Relaxed point defects in AlAsO3 (Pnma)

Each is one defect in a periodic cell, named by the atoms that it adds and removes. Nearby atoms may have rearranged, and its site needn't be the most stable one. Unless it was free, the lattice is the bulk crystal's, which may come from another functional.

One O vacancy (Al16As16O47, charge +2), loosely relaxed in r2SCAN:
79
Lattice="0 0 9.7808 -5.5484 -7.268 4.8904 5.5484 -7.268 4.8904" pbc="T T T"
O -0.244 -1.793 3.128
O -1.718 -4.089 3.204
O 1.058 -4.077 4.132
As -0.045 -5.415 4.843
Al -2.775 -3.648 4.918
As -0.003 -1.837 4.957
O 4.446 -7.733 5.585
O 2.971 -5.462 5.562
O -1.041 -7.692 5.651
O -2.596 -5.484 5.659
O -1.059 -3.23 5.651
O 1.691 -7.723 6.554
O 1.734 -3.199 6.58
O -3.94 -7.689 6.731
O 0.204 -5.447 6.667
Al 5.332 -7.318 7.132
As 2.771 -9.122 7.254
As -2.812 -9.045 7.26
Al 0.014 -7.283 7.344
Al -0.02 -3.65 7.327
Al -0.008 -10.875 7.403
As 2.742 -5.442 7.404
As -2.825 -5.516 7.484
O -0.21 -9.094 8.031
O -0.187 -1.832 7.986
O -1.747 -11.317 8.149
O -1.691 -6.863 8.123
O 3.819 -6.826 8.083
O -1.758 -4.11 8.092
O 1.078 -11.335 9.04
O 1.089 -6.823 9.007
O 1.06 -4.056 9.021
O 2.585 -9.1 9.103
O -2.976 -9.006 9.109
As 0.01 -12.739 9.68
As 0.011 -5.453 9.697
Al -2.766 -10.905 9.782
Al 2.791 -7.286 9.764
Al 2.727 -3.615 9.819
As 0.025 -1.866 9.814
As 0.1 -9.142 9.863
Al -2.515 -7.31 9.87
O -2.612 -5.493 10.392
O 4.52 -7.712 10.515
O 3.029 -5.468 10.45
O -1.078 -3.208 10.514
O -1.058 -10.453 10.565
O -0.937 -7.712 10.598
O -3.819 -7.664 11.367
O 1.738 -7.707 11.442
O 0.181 -12.752 11.531
O 1.715 -10.481 11.467
O 0.219 -5.439 11.538
O 1.693 -3.188 11.476
As 2.791 -9.085 12.126
Al 0.013 -10.906 12.212
As -2.752 -9.1 12.158
Al 0.029 -7.239 12.19
Al -0.012 -3.642 12.221
As -2.82 -5.452 12.286
As 2.776 -5.46 12.329
O -0.176 -9.03 12.87
O -1.659 -11.361 13.035
O -1.715 -6.808 12.976
O 3.844 -6.836 12.97
O 1.016 -11.243 13.898
O 1.029 -6.906 13.911
O -4.446 -6.847 13.909
O -2.944 -9.087 14.025
O 2.546 -9.079 13.972
Al 2.756 -10.911 14.644
As 0.17 -8.903 14.644
Al 2.776 -7.261 14.649
Al -2.721 -7.25 14.633
As -0.241 -12.335 14.758
O -1.01 -10.73 15.439
O 1.695 -10.47 16.348
O 0.138 -12.66 16.525
Al 0.007 -14.52 17.058

One O vacancy (Al16As16O47, charge +1, atomic moments summing to 0.6 μB), loosely relaxed in r2SCAN:
79
Lattice="0 0 9.7808 -5.5484 -7.268 4.8904 5.5484 -7.268 4.8904" pbc="T T T"
Al 0.006 -3.634 2.449
O -0.224 -1.778 3.118
O -1.709 -4.067 3.216
O 1.056 -4.046 4.127
As -0.029 -5.445 4.819
Al -2.78 -7.25 4.884
Al -2.777 -3.638 4.919
As 0.007 -1.834 4.959
O 4.425 -7.725 5.58
O -2.611 -5.461 5.644
O 2.961 -5.443 5.558
O -1.086 -7.679 5.656
O -1.065 -3.204 5.654
O 1.701 -7.705 6.577
O 1.707 -3.201 6.582
O -3.935 -7.666 6.661
O 0.196 -5.453 6.666
Al 5.339 -7.31 7.123
As 2.773 -9.095 7.257
As -2.809 -9.039 7.272
Al 0.011 -7.269 7.344
Al -0.019 -3.655 7.327
As 2.732 -5.429 7.404
As -2.817 -5.506 7.478
O -0.199 -9.083 8.014
O -0.201 -1.838 7.996
O -1.708 -11.318 8.093
O -1.697 -6.848 8.132
O 3.828 -6.81 8.087
O -1.749 -4.102 8.096
O 1.07 -11.33 9.023
O 1.094 -6.819 9.027
O 1.071 -4.053 9.036
O 2.582 -9.088 9.112
O -2.982 -9.01 9.137
As -0.024 -12.695 9.676
As 0.013 -5.449 9.708
Al -2.779 -10.891 9.777
Al 2.799 -7.26 9.776
As 0.02 -1.86 9.82
As 0.08 -9.144 9.851
Al -2.56 -7.291 9.886
O -2.55 -5.461 10.449
O 3.039 -5.448 10.447
O -1.067 -10.467 10.549
O 4.512 -7.704 10.524
O -1.068 -3.201 10.527
O -0.963 -7.72 10.603
O -3.826 -7.677 11.417
O 0.16 -12.738 11.542
O 1.685 -10.481 11.49
O 1.714 -7.71 11.471
O 0.221 -5.439 11.548
O 1.7 -3.17 11.476
As 2.775 -9.092 12.137
As -2.761 -9.099 12.158
Al -5.542 -7.266 12.211
Al 0.018 -7.265 12.238
Al -0.026 -10.913 12.252
As -2.792 -5.436 12.316
As 2.777 -5.446 12.29
O -0.224 -9.083 12.922
O -1.699 -11.355 13.023
O -1.718 -6.807 12.989
O 3.852 -6.819 12.958
O 1.027 -11.331 13.938
O -4.485 -6.824 13.897
O 1.051 -6.816 13.902
O -2.985 -9.071 13.997
O 2.549 -9.087 13.97
As 0.303 -12.898 14.579
Al -2.739 -10.908 14.677
Al 2.772 -10.889 14.662
Al 2.74 -7.266 14.651
As -0.007 -9.068 14.758
O -1.087 -10.423 15.443
O 1.705 -10.466 16.349
O 0.166 -12.696 16.385
Al -0.033 -10.881 17.061

One Al vacancy (Al15As16O48, charge -3), loosely relaxed in r2SCAN:
79
Lattice="0 0 9.7808 -5.5484 -7.268 4.8904 5.5484 -7.268 4.8904" pbc="T T T"
O -1.744 -4.07 3.234
O -0.372 -1.927 3.205
O 1.039 -4.069 4.126
As -0.072 -5.42 4.825
Al -2.774 -3.634 4.888
As 0.019 -1.799 4.944
O -2.648 -5.475 5.44
O 4.253 -7.709 5.541
O 2.933 -5.409 5.543
O -1.003 -7.729 5.65
O -1.051 -3.203 5.702
O -3.559 -7.553 6.463
O 1.675 -7.537 6.506
O 1.691 -3.197 6.592
O 0.119 -5.404 6.701
As -3.178 -5.89 7.183
As -2.628 -9.09 7.295
Al 0.001 -7.267 7.333
Al 0 0.001 7.333
As 2.63 -5.447 7.371
Al -0.035 -3.584 7.398
As 3.18 -8.647 7.483
O -0.116 -9.13 7.966
O -1.689 -11.338 8.074
O -0.156 -1.753 8.077
O -1.673 -6.996 8.16
O 3.56 -6.982 8.203
O -1.762 -3.737 8.168
O 1.054 -11.332 8.966
O 1.004 -6.805 9.015
O 1.077 -4.059 9.033
O -2.931 -9.127 9.123
O -4.25 -6.826 9.125
O 2.649 -9.061 9.225
As -0.018 -12.737 9.722
As -0.038 -5.409 9.672
Al -2.771 -10.902 9.777
As 0.074 -9.114 9.841
Al -2.631 -7.257 9.809
Al -2.774 -3.633 9.781
Al 2.674 -7.287 9.952
As -0.053 -1.629 9.995
O -2.469 -5.426 10.44
O -1.036 -10.467 10.54
O 2.982 -5.433 10.46
O -1.011 -7.739 10.581
O 4.528 -7.707 10.568
O -1.03 -3.116 10.614
O 1.747 -10.467 11.433
O 1.646 -7.603 11.438
O 0.373 -12.608 11.461
O -3.813 -7.741 11.493
O 0.178 -5.385 11.496
O 1.712 -3.111 11.475
As -2.745 -9.068 12.143
Al 0.026 -10.919 12.235
Al 0.001 -7.267 12.223
As -2.963 -5.178 12.182
Al -0.024 -3.616 12.212
As 2.97 -9.365 12.269
As 2.746 -5.469 12.301
O -1.71 -11.424 12.972
O -0.176 -9.149 12.95
O -1.646 -6.928 13.007
O 3.813 -6.794 12.955
O 1.032 -11.419 13.834
O -4.526 -6.829 13.879
O 1.013 -6.795 13.865
O -2.98 -9.101 13.985
O 2.472 -9.111 14.009
As 0.055 -12.906 14.452
Al -2.672 -7.248 14.496
Al 2.634 -7.279 14.636
Al -2.772 -10.902 14.668
As 0.04 -9.126 14.775
O -1.075 -10.476 15.413
O 1.763 -10.798 16.28
O 0.157 -12.782 16.37
Al 0.04 -10.952 17.051

One As vacancy (Al16As15O48, charge -3), loosely relaxed in r2SCAN:
79
Lattice="0 0 9.7808 -5.5484 -7.268 4.8904 5.5484 -7.268 4.8904" pbc="T T T"
Al -0.021 -3.637 2.473
O -0.2 -1.799 3.047
O -1.735 -4.055 3.219
O 1.061 -4.097 4.12
As -0.057 -5.45 4.838
As 0.216 -1.484 4.82
Al -2.678 -7.274 4.939
Al 2.761 -7.255 4.885
Al -2.678 -3.627 4.94
Al 2.761 -3.646 4.884
O 4.482 -7.692 5.642
O 2.982 -5.45 5.578
O -1.084 -7.61 5.739
O -2.582 -5.45 5.677
O -1.083 -3.29 5.738
O -3.81 -7.727 6.565
O 1.711 -7.72 6.57
O 1.711 -3.182 6.569
O 0.225 -5.45 6.666
As -2.756 -9.104 7.227
Al -0.058 -7.323 7.23
Al -0.058 -3.578 7.231
As 2.781 -9.095 7.265
As 2.781 -5.45 7.429
As -2.812 -5.452 7.473
O -0.217 -9.125 8.018
O -0.217 -1.777 8.018
O -1.786 -11.319 8.125
O -1.734 -6.821 8.133
O 3.864 -6.802 8.102
O -1.734 -4.081 8.133
O -4.552 -7.131 8.985
O 1.081 -6.829 9.023
O 1.081 -4.073 9.023
O 1.177 -11.335 9.097
O -2.949 -9.119 9.118
O 2.595 -9.051 9.104
As 0.1 -12.718 9.621
As 0.011 -5.451 9.668
Al -2.811 -7.252 9.751
Al 2.833 -7.226 9.754
As 0.002 -9.099 9.859
As 0.001 -1.8 9.859
O -2.65 -5.451 10.424
O 3.003 -5.451 10.434
O -1.065 -10.476 10.533
O -1.09 -7.702 10.541
O 4.478 -7.678 10.547
O -1.089 -3.199 10.54
O 0.23 -12.718 11.541
O 1.739 -10.442 11.454
O -3.869 -7.685 11.455
O 1.699 -7.692 11.458
O 0.172 -5.45 11.543
O 1.7 -3.209 11.456
As 2.793 -9.064 12.118
Al 5.452 -7.183 12.133
Al 0.036 -14.467 12.243
Al 0.036 -10.969 12.243
As -2.767 -9.075 12.156
Al -0.021 -7.263 12.255
As 2.737 -5.451 12.286
As -2.901 -5.45 12.282
O -0.2 -9.101 12.829
O -1.684 -11.367 12.993
O 3.762 -6.851 13.015
O -1.735 -6.847 13
O 0.997 -11.038 13.876
O 1.061 -6.804 13.901
O -2.953 -9.118 13.995
O 2.6 -9.051 14.009
O -4.371 -6.834 13.988
Al -2.716 -10.943 14.646
Al 2.739 -10.918 14.64
As 0.215 -9.418 14.601
O -1.07 -10.492 15.438
O 1.68 -10.484 16.346
O 0.112 -12.719 16.77
Al -0.096 -10.987 17.023

One As vacancy (Al16As15O48, charge -2, atomic moments summing to 0.9 μB), loosely relaxed in r2SCAN:
79
Lattice="0 0 9.7808 -5.5484 -7.268 4.8904 5.5484 -7.268 4.8904" pbc="T T T"
Al -0.025 -3.648 2.469
O -0.201 -1.81 3.062
O -1.748 -4.056 3.22
O 1.059 -4.105 4.116
As -0.043 -5.451 4.832
As 0.209 -1.465 4.811
Al -2.678 -7.283 4.935
Al 2.765 -7.249 4.886
Al 2.766 -3.655 4.885
Al -2.677 -3.615 4.936
O 4.487 -7.694 5.647
O 2.985 -5.452 5.579
O -1.067 -7.642 5.734
O -2.559 -5.447 5.689
O -1.059 -3.249 5.731
O -3.804 -7.73 6.563
O 1.708 -7.722 6.566
O 1.709 -3.18 6.564
O 0.222 -5.45 6.659
As -2.767 -9.112 7.23
Al -0.048 -7.325 7.24
Al -0.045 -3.575 7.242
As 2.782 -9.089 7.267
As 2.777 -5.451 7.427
As -2.805 -5.45 7.478
O -0.222 -9.124 8.025
O -0.218 -1.777 8.025
O -1.783 -11.32 8.125
O -1.735 -6.824 8.127
O 3.861 -6.804 8.101
O -1.735 -4.077 8.126
O -4.557 -7.136 8.985
O 1.077 -6.829 9.021
O 1.077 -4.074 9.021
O 1.179 -11.334 9.095
O -2.992 -9.129 9.113
O 2.596 -9.046 9.106
As 0.096 -12.717 9.62
As 0.008 -5.451 9.666
Al -2.807 -7.251 9.754
Al 2.832 -7.223 9.751
As 0.004 -9.095 9.861
As 0.006 -1.805 9.861
O 3.011 -5.452 10.437
O -2.651 -5.45 10.429
O -1.063 -10.474 10.536
O -1.095 -7.704 10.538
O -1.092 -3.198 10.54
O 4.495 -7.684 10.55
O -3.881 -7.695 11.443
O 0.234 -12.718 11.538
O 1.742 -10.438 11.452
O 1.701 -7.69 11.458
O 0.169 -5.451 11.541
O 1.704 -3.21 11.457
As 2.781 -9.056 12.121
Al 0.029 -14.464 12.231
Al 0.03 -10.971 12.232
As -2.764 -9.081 12.158
Al 5.463 -7.186 12.154
Al -0.025 -7.255 12.25
As 2.743 -5.452 12.286
As -2.908 -5.449 12.278
O -0.204 -9.093 12.842
O -1.688 -11.367 12.991
O 3.766 -6.851 13.016
O -1.749 -6.846 12.999
O 0.992 -11.033 13.876
O 1.059 -6.798 13.899
O -2.951 -9.123 13.997
O 2.565 -9.042 14.006
O -4.369 -6.834 13.987
Al -2.716 -10.947 14.642
Al 2.742 -10.915 14.643
As 0.21 -9.435 14.595
O -1.056 -10.488 15.441
O 1.669 -10.475 16.337
O 0.129 -12.719 16.776
Al -0.086 -10.984 17.043

One interstitial O atom (Al16As16O49, charge -2), loosely relaxed in r2SCAN:
81
Lattice="0 0 9.7808 -5.5484 -7.268 4.8904 5.5484 -7.268 4.8904" pbc="T T T"
Al 0.11 -3.607 2.517
O -0.186 -1.789 2.774
O -1.632 -4.031 3.264
O 1.106 -4.05 4.136
As -0.01 -5.41 4.847
Al -2.777 -7.238 4.87
Al -2.758 -3.653 4.91
As -0.464 -1.787 4.963
O -1.097 -7.673 5.62
O -2.58 -5.447 5.568
O 3.034 -5.368 5.568
O 4.828 -7.208 5.705
O -0.985 -3.377 5.865
O 1.754 -7.666 6.359
O -3.741 -7.655 6.564
O 1.694 -3.131 6.551
O 0.271 -5.472 6.691
As 2.7 -9.05 7.121
As -2.694 -9.061 7.262
Al 0.127 -10.898 7.412
Al -5.428 -7.237 7.412
Al 0.123 -7.218 7.404
As -2.749 -5.479 7.44
As 2.808 -5.465 7.426
Al 0.061 -3.619 7.399
O -0.159 -9.06 7.924
O -1.65 -11.307 8.105
O -1.65 -6.811 8.104
O 3.918 -6.814 8.144
O -0.196 -1.779 8.113
O -1.67 -4.054 8.238
O 1.245 -11.036 8.857
O 1.243 -7.102 8.853
O -4.444 -6.798 9.024
O 1.104 -4.045 8.974
O -2.994 -9.058 9.103
O 3.23 -9.057 9.583
Al -2.752 -10.835 9.816
As 0.133 -9.049 9.787
Al -2.757 -7.283 9.815
Al 2.788 -7.194 9.799
As -0.13 -12.894 9.891
As -0.149 -5.211 9.896
As -0.064 -1.773 9.964
O -1.017 -10.395 10.536
O -1.014 -7.722 10.533
O -2.511 -5.493 10.457
O 2.964 -5.4 10.452
O -0.762 -3.641 10.597
O 4.558 -7.464 10.752
O 1.724 -10.459 11.407
O -3.857 -7.717 11.439
O 1.722 -7.654 11.407
O 1.8 -3.195 11.454
O 0.263 -12.62 11.664
O 0.257 -5.488 11.666
As 2.763 -9.057 11.997
As -2.775 -9.056 12.141
Al 0.004 -10.843 12.203
Al 0.006 -7.266 12.211
Al -5.49 -7.222 12.284
As -2.738 -5.383 12.315
As 2.797 -5.366 12.326
O -0.294 -9.057 12.888
O -1.719 -11.311 12.977
O -1.718 -6.806 12.98
O 3.874 -6.792 13.13
O 2.15 -9.059 13.618
O 1.044 -11.338 13.862
O -4.433 -6.793 13.86
O 1.036 -6.774 13.856
O -3.021 -9.056 13.994
Al 2.699 -10.728 14.54
Al 2.68 -7.38 14.53
As -0.003 -12.692 14.627
Al -2.786 -10.875 14.65
As -0.069 -9.061 14.743
O 3.591 -9.04 15.256
O -1.101 -10.445 15.396
O 1.765 -10.445 16.145
O 0.272 -12.639 16.47

One interstitial Al atom (Al17As16O48, charge +3), loosely relaxed in r2SCAN:
81
Lattice="0 0 9.7808 -5.5484 -7.268 4.8904 5.5484 -7.268 4.8904" pbc="T T T"
Al -0.047 -3.615 2.505
O -1.776 -4.076 3.256
O -0.286 -1.847 3.276
O 0.994 -4.084 4.113
As -0.04 -5.478 4.778
Al 2.897 -7.267 4.916
Al 2.601 -3.604 4.893
As -0.037 -1.871 5.094
O -2.744 -5.556 5.498
O -1.023 -7.685 5.593
O 2.976 -5.41 5.553
O -1.158 -3.242 5.681
O 4.504 -7.571 5.836
O 1.758 -7.678 6.501
O 1.76 -3.231 6.547
O 0.188 -5.444 6.637
O -4.02 -7.649 6.653
As -2.811 -9.043 7.237
As 2.811 -9.025 7.204
Al -0.023 -7.221 7.206
Al 0.063 -3.71 7.333
As -2.941 -5.544 7.364
As 2.74 -5.414 7.432
Al 5.391 -7.332 7.684
O -0.114 -8.984 7.852
O -0.205 -1.899 7.91
O -1.748 -6.808 8.083
O -1.765 -3.906 8.11
O 3.714 -6.849 8.217
O -1.531 -11.255 8.29
O 0.981 -11.129 8.86
O 0.964 -7.033 8.97
O 1.038 -3.809 9
O -2.985 -9.094 9.091
O 2.455 -9.067 9.134
O -4.492 -6.842 9.121
As -0.484 -11.925 9.559
As 0.416 -8.77 9.559
As 0.271 -2.243 9.706
Al 2.701 -10.94 9.773
Al -2.839 -7.324 9.814
Al 2.822 -7.249 9.799
As -0.385 -5.7 9.916
Al -2.757 -3.619 9.853
Al 0.413 -13.923 10.374
O 2.909 -5.458 10.392
O -1.001 -7.431 10.512
O -2.5 -5.431 10.459
O 4.48 -7.731 10.594
O -0.998 -3.264 10.617
O -1.003 -10.66 10.668
O 1.724 -10.587 11.417
O -3.775 -7.754 11.44
O 1.768 -7.417 11.434
O 1.695 -3.138 11.493
O 0.114 -5.444 11.641
O 0.168 -12.832 11.825
As -2.69 -9.12 12.088
As 2.535 -5.818 12.17
Al 0.045 -10.967 12.264
As 3.058 -9.445 12.309
Al -5.507 -7.274 12.266
Al 0.027 -7.308 12.257
As -2.814 -5.436 12.33
O -0.145 -9.096 12.872
O -1.682 -6.837 12.935
O -1.728 -11.361 13.036
O 3.872 -6.845 13.047
O -4.367 -7.009 13.768
O 1.094 -11.331 13.944
O -2.856 -9.109 13.942
O 1.1 -6.829 13.88
O 2.693 -9.125 14.085
Al -2.603 -7.313 14.447
As -0.013 -12.684 14.639
Al -2.702 -10.939 14.656
As 0.094 -9.079 14.696
O -1.041 -10.452 15.455
O 1.774 -10.435 16.306
O 0.243 -12.696 16.442
Al 0.047 -10.809 16.969

One interstitial Al atom (Al17As16O48, charge +2, atomic moments summing to 0.6 μB), loosely relaxed in r2SCAN:
81
Lattice="0 0 9.7808 -5.5484 -7.268 4.8904 5.5484 -7.268 4.8904" pbc="T T T"
Al -0.079 -3.637 2.489
O -0.262 -1.828 3.224
O -1.769 -4.079 3.262
O 0.813 -4.075 4.112
As -0.152 -5.542 4.823
Al -2.817 -3.731 4.911
O 2.918 -5.258 4.956
Al 2.256 -3.577 5.041
As -0.078 -1.874 5.069
O -2.795 -5.544 5.431
O -1.043 -7.682 5.637
O -1.19 -3.219 5.701
O 4.502 -7.44 5.826
O 1.802 -7.62 6.474
O -3.897 -7.435 6.493
O 0.187 -5.446 6.679
O 1.673 -3.232 6.676
As 2.83 -8.989 7.152
Al 0.036 -7.22 7.293
As -3.077 -5.834 7.308
As -2.521 -9.363 7.414
As 2.915 -5.43 7.548
Al 0.02 -3.735 7.456
Al 5.383 -7.331 7.621
O 0.029 -9.012 7.8
O -1.43 -11.167 8.047
O -0.176 -1.869 7.971
O -1.759 -6.948 8.12
O -1.759 -3.811 8.175
O 3.765 -6.89 8.342
O 1.005 -10.993 8.925
O -4.413 -6.877 9.029
O 0.988 -6.917 8.977
O 1.03 -3.783 9.092
O -2.943 -9.216 9.186
O 2.446 -9.044 9.171
As -0.923 -12.01 9.515
As 0.556 -9.209 9.528
As 0.292 -2.199 9.745
Al -2.768 -7.333 9.834
Al 2.76 -7.241 9.834
Al -2.706 -3.642 9.823
As -0.318 -5.818 9.857
Al 0.41 -13.766 10.303
O 2.949 -5.453 10.42
O -2.557 -5.42 10.488
O 4.506 -7.744 10.616
O -1.009 -7.406 10.569
O -1.09 -10.695 10.653
O -0.995 -3.187 10.655
O 1.707 -10.52 11.407
O -3.777 -7.768 11.411
O 1.762 -7.393 11.439
O 0.136 -5.435 11.609
O 1.791 -3.176 11.55
O 0.175 -12.777 11.821
As -2.695 -9.104 12.129
Al -5.515 -7.28 12.248
Al -0.01 -7.309 12.205
As 2.481 -5.8 12.154
Al 0.053 -10.933 12.253
As 3.086 -9.465 12.339
As -2.817 -5.443 12.333
O -0.154 -9.083 12.866
O -1.714 -6.853 12.97
O 3.881 -6.83 12.994
O -1.663 -11.299 13.159
O -4.42 -6.983 13.719
O 1.109 -11.328 13.934
O 1.016 -6.835 13.872
O -2.882 -9.095 13.967
O 2.693 -9.081 14.111
Al -2.678 -7.327 14.511
As 0.045 -12.688 14.608
Al 2.861 -7.236 14.629
Al -2.701 -10.941 14.682
As 0.094 -9.035 14.698
O -1.01 -10.411 15.459
O 1.839 -10.417 16.269
O 0.302 -12.693 16.401
Al 0.173 -10.856 16.942

One interstitial As atom (Al16As17O48, charge +5), loosely relaxed in r2SCAN:
81
Lattice="0 0 9.7808 -5.5484 -7.268 4.8904 5.5484 -7.268 4.8904" pbc="T T T"
Al -0.037 -3.623 2.507
Al -0.05 -0.084 2.861
O -0.217 -1.855 3.241
O -1.757 -4.069 3.253
O 0.978 -4.094 4.121
As -0.071 -5.475 4.798
Al 2.503 -3.626 4.985
As -0.011 -1.902 5.084
O -2.7 -5.498 5.482
O 3.042 -5.38 5.516
O -1.005 -7.68 5.632
O 4.502 -7.54 5.741
O -1.131 -3.237 5.673
O -4.069 -7.493 6.418
O 1.791 -7.664 6.482
O 0.224 -5.44 6.636
O 1.755 -3.229 6.602
As 2.841 -9.015 7.197
Al 0.02 -7.205 7.222
As -2.651 -9.211 7.34
Al 0.074 -3.72 7.349
As -2.869 -5.502 7.38
As 2.801 -5.429 7.446
O -0.123 -8.985 7.849
O -0.195 -1.911 7.925
O -1.729 -6.783 8.076
O -1.757 -3.954 8.092
O -1.504 -11.259 8.232
O 3.769 -6.884 8.192
O 0.989 -11.168 8.846
O 1.002 -7.049 8.944
O 1.064 -3.818 9.018
O -2.908 -9.164 9.145
O 2.487 -9.08 9.093
O -4.431 -6.865 9.102
As -0.51 -11.797 9.531
As 0.424 -8.717 9.563
As 0.307 -2.267 9.689
Al 2.734 -10.924 9.766
Al -2.807 -7.33 9.829
Al 2.848 -7.261 9.773
As -0.411 -5.653 9.941
Al -2.748 -3.607 9.851
As 0.307 -13.797 10.326
O 2.935 -5.474 10.367
O -0.98 -7.434 10.513
O -2.459 -5.434 10.465
O 4.506 -7.745 10.579
O -0.976 -3.282 10.596
O -0.982 -10.638 10.698
O 1.725 -10.545 11.417
O 1.781 -7.426 11.421
O -3.786 -7.739 11.456
O 1.791 -3.172 11.54
O 0.111 -5.44 11.658
O 0.093 -12.836 11.859
As -2.693 -9.082 12.125
As 2.519 -5.813 12.127
Al 5.53 -7.286 12.19
Al 0.067 -10.888 12.299
As 3.045 -9.417 12.286
Al 0.021 -7.297 12.264
As -2.783 -5.44 12.349
O -0.146 -9.073 12.891
O -1.7 -6.851 12.974
O 3.876 -6.821 13.031
O -1.7 -11.35 13.052
O -4.435 -6.969 13.748
O 1.093 -11.327 13.946
O 1.083 -6.83 13.874
O -2.876 -9.08 13.964
O 2.689 -9.122 14.06
As 0.01 -12.686 14.625
Al -2.601 -7.308 14.556
Al 2.808 -7.253 14.628
Al -2.683 -10.942 14.652
As 0.106 -9.041 14.713
O -1.057 -10.418 15.493
O 1.811 -10.424 16.301
O 0.264 -12.69 16.408
Al 0.113 -10.819 16.932

One interstitial As atom (Al16As17O48, charge +3), loosely relaxed in r2SCAN:
81
Lattice="0 0 9.7808 -5.5484 -7.268 4.8904 5.5484 -7.268 4.8904" pbc="T T T"
Al 0.022 -3.691 2.488
O -0.018 -1.832 2.963
O -1.735 -4.116 3.283
O 1.063 -4.108 4.107
As 0.633 -1.562 4.594
As -0.007 -5.512 4.797
Al 2.82 -7.174 4.935
Al -2.8 -3.732 4.851
Al 2.798 -3.707 4.891
O -1.07 -7.792 5.606
O -2.611 -5.509 5.581
O 2.998 -5.446 5.593
O -1.109 -3.434 5.786
O 4.535 -7.565 5.862
O -3.82 -7.769 6.433
O 1.704 -7.711 6.547
O 1.75 -3.229 6.501
O 0.225 -5.52 6.632
As -2.775 -9.109 7.099
As 2.758 -9.098 7.072
Al 0.001 -7.281 7.339
Al 0.113 -3.748 7.312
Al 0.008 -10.869 7.434
As 2.763 -5.475 7.44
As -2.796 -5.449 7.417
O -0.222 -1.815 7.497
O -0.215 -9.084 7.987
O -1.746 -11.339 8.116
O -1.716 -6.842 8.071
O 3.841 -6.795 8.163
O -1.733 -4.063 8.165
O -4.476 -7.12 8.927
O 1.057 -11.308 8.999
O 1.039 -6.854 8.969
O 1.003 -4.089 8.955
O -3.082 -9.145 9.093
O 2.893 -9.083 9.529
As -0.024 -12.729 9.706
Al -2.698 -7.176 9.744
Al 2.733 -7.179 9.713
As -0.049 -5.453 9.703
Al 2.635 -3.605 9.727
As 0.034 -9.08 9.822
Al -2.768 -3.731 9.805
As -0.506 -1.838 9.882
O -2.599 -5.459 10.442
O 2.953 -5.391 10.411
O -1.074 -10.451 10.512
O -1.082 -7.711 10.497
O 4.435 -7.458 10.678
O -1.025 -3.35 10.778
As 4.012 -9.087 11.166
O -3.83 -7.677 11.349
O 1.585 -10.508 11.389
O 1.569 -7.647 11.376
O 1.705 -3.187 11.357
O 0.221 -12.704 11.55
O 0.198 -5.469 11.557
Al -0.09 -10.943 12.131
As -2.773 -9.09 12.105
Al -0.126 -7.215 12.134
Al 0.034 -14.466 12.211
Al -5.446 -7.136 12.223
As 2.761 -5.462 12.31
As -2.811 -5.437 12.32
As 2.07 -9.067 12.388
O -0.284 -9.053 12.836
O -1.708 -11.341 12.99
O -1.767 -6.841 12.968
O 3.838 -6.851 13.075
O -4.504 -6.814 13.846
O 1.053 -11.235 13.896
O -3.071 -9.105 13.933
O 1.097 -6.888 13.923
O 3.123 -9.093 14.632
Al -2.829 -7.305 14.624
As -0.239 -12.32 14.721
As 0.069 -9.024 14.666
O -1.01 -10.574 15.362
O 1.69 -10.465 16.333
O 0.141 -12.595 16.497

One interstitial As atom (Al16As17O48, charge +4, atomic moments summing to 0.8 μB), loosely relaxed in r2SCAN:
81
Lattice="0 0 9.7808 -5.5484 -7.268 4.8904 5.5484 -7.268 4.8904" pbc="T T T"
Al -0.015 -3.616 2.506
O -0.216 -1.848 3.239
O -1.752 -4.077 3.26
O 0.996 -4.085 4.141
As -0.058 -5.475 4.797
Al 2.503 -3.62 5.072
As -0.013 -1.889 5.081
O -2.664 -5.498 5.473
O -0.993 -7.685 5.628
O 2.951 -5.404 5.56
O -1.141 -3.226 5.678
O 4.581 -7.481 5.773
O -4.003 -7.446 6.405
O 1.803 -7.662 6.484
O 0.204 -5.434 6.646
O 1.723 -3.214 6.645
As 2.854 -9.001 7.199
Al 0.017 -7.203 7.214
As -2.519 -9.407 7.433
As -2.897 -5.557 7.368
Al 0.052 -3.712 7.372
As 2.776 -5.444 7.471
Al 5.473 -7.343 7.702
O -0.073 -8.97 7.825
O -0.223 -1.9 7.933
O -1.607 -11.046 8.045
O -1.719 -6.785 8.084
O -1.767 -3.932 8.107
O 3.745 -6.901 8.211
O 0.947 -11.143 8.812
O 0.994 -7.046 8.956
O 1.038 -3.808 9.028
O 2.478 -9.085 9.103
O -4.432 -6.879 9.09
O -2.901 -9.173 9.22
As -0.585 -11.831 9.412
As 0.452 -8.741 9.546
As 0.31 -2.242 9.713
Al 2.724 -10.931 9.773
Al -2.811 -7.353 9.823
Al 2.843 -7.261 9.794
As -0.424 -5.673 9.944
Al -2.728 -3.611 9.851
As 0.406 -13.703 10.337
O 2.931 -5.469 10.37
O -0.979 -7.433 10.522
O -2.459 -5.437 10.475
O -1.026 -10.677 10.631
O 4.501 -7.742 10.59
O -0.973 -3.265 10.617
O 1.71 -10.566 11.393
O -3.785 -7.74 11.446
O 1.769 -7.42 11.419
O 1.767 -3.2 11.512
O 0.1 -5.446 11.67
O 0.058 -12.807 11.971
As -2.694 -9.077 12.135
As 2.503 -5.814 12.125
Al 5.54 -7.276 12.206
Al 0.043 -10.925 12.257
As 3.064 -9.439 12.305
Al 0.017 -7.307 12.262
As -2.782 -5.458 12.364
O -0.14 -9.088 12.865
O -1.74 -11.341 13.046
O -1.699 -6.866 12.989
O 3.861 -6.819 13.026
O -4.427 -7.025 13.722
O 1.093 -6.837 13.87
O 1.118 -11.326 13.952
O -2.873 -9.093 13.968
O 2.725 -9.111 14.083
As 0.021 -12.687 14.59
Al -2.617 -7.341 14.586
Al 2.848 -7.241 14.649
Al -2.707 -10.935 14.653
As 0.118 -9.041 14.685
O -1.019 -10.41 15.422
O 1.839 -10.413 16.29
O 0.259 -12.677 16.397
Al 0.148 -10.81 16.878
